Relaxed point defects in MgCdSe2 (Pna21)

Each is one defect in a periodic cell, named by the atoms that it adds and removes. Nearby atoms may have rearranged, and its site needn't be the most stable one. Unless it was free, the lattice is the bulk crystal's, which may come from another functional.

One Mg vacancy (Cd16Mg15Se32), relaxed in r2SCAN:
63
Lattice="-7.4109 -8.5443 6.9566 0 -17.0886 13.9133 14.8217 17.0886 0" pbc="T T T"
Se 4.27 3.249 2.594
Se 11.707 11.797 2.596
Mg -0.59 -0.958 3.429
Cd 2.975 1.053 3.442
Mg 6.761 7.693 3.442
Cd 10.54 9.619 3.641
Se -0.52 -1.043 6.017
Se 10.619 5.317 6.032
Se 3.196 -3.321 6.105
Se 3.143 1.122 6.114
Se 6.758 3.19 6.12
Se -4.504 -7.415 6.213
Se -0.682 -5.34 6.208
Mg 7.998 1.066 6.919
Mg 0.463 -7.487 7.006
Mg -3.148 -5.436 6.968
Cd 0.674 -3.2 7.027
Cd 4.303 -1.078 7.017
Mg 4.323 3.225 6.996
Cd 11.686 7.627 6.973
Cd 8.366 4.922 7.196
Se 4.289 -5.295 9.495
Se 7.93 1.019 9.497
Se 11.662 3.247 9.497
Se -3.056 -9.662 9.642
Se 0.565 -7.525 9.579
Se -6.753 -11.7 9.712
Se 0.602 -3.051 9.709
Se 4.359 -1.116 9.654
Mg -0.624 -9.651 10.414
Cd 3.095 -7.475 10.42
Cd -0.642 -5.298 10.382
Mg 3.077 -3.208 10.403
Cd 10.433 1.069 10.388
Mg -4.28 -11.74 10.485
Mg 6.781 -1.073 10.485
Cd 6.76 3.193 10.513
Se -4.593 -15.975 13.036
Se -0.756 -14.814 12.985
Se 3.205 -11.796 12.977
Se -0.598 -9.604 13.009
Se 3.052 -7.429 13.094
Se 6.805 -5.371 13.067
Se 10.596 -3.188 13.057
Se 6.796 -1.07 13.054
Mg 8.097 -7.468 13.795
Mg -3.134 -14.084 13.878
Cd 4.416 -9.586 13.886
Mg 4.381 -5.352 13.88
Cd 11.708 -0.9 13.87
Cd 8.071 -3.211 13.971
Cd 0.962 -11.341 14.146
Se 0.599 -16.085 16.33
Se 8.129 -7.521 16.343
Se -3.052 -18.197 16.538
Se 4.331 -9.647 16.549
Se -6.805 -20.337 16.649
Se 0.647 -11.73 16.67
Mg -4.33 -20.286 17.345
Cd 6.755 -5.521 17.348
Cd -0.601 -14.057 17.352
Mg 3.119 -11.752 17.436
Se 6.702 -8.677 19.903
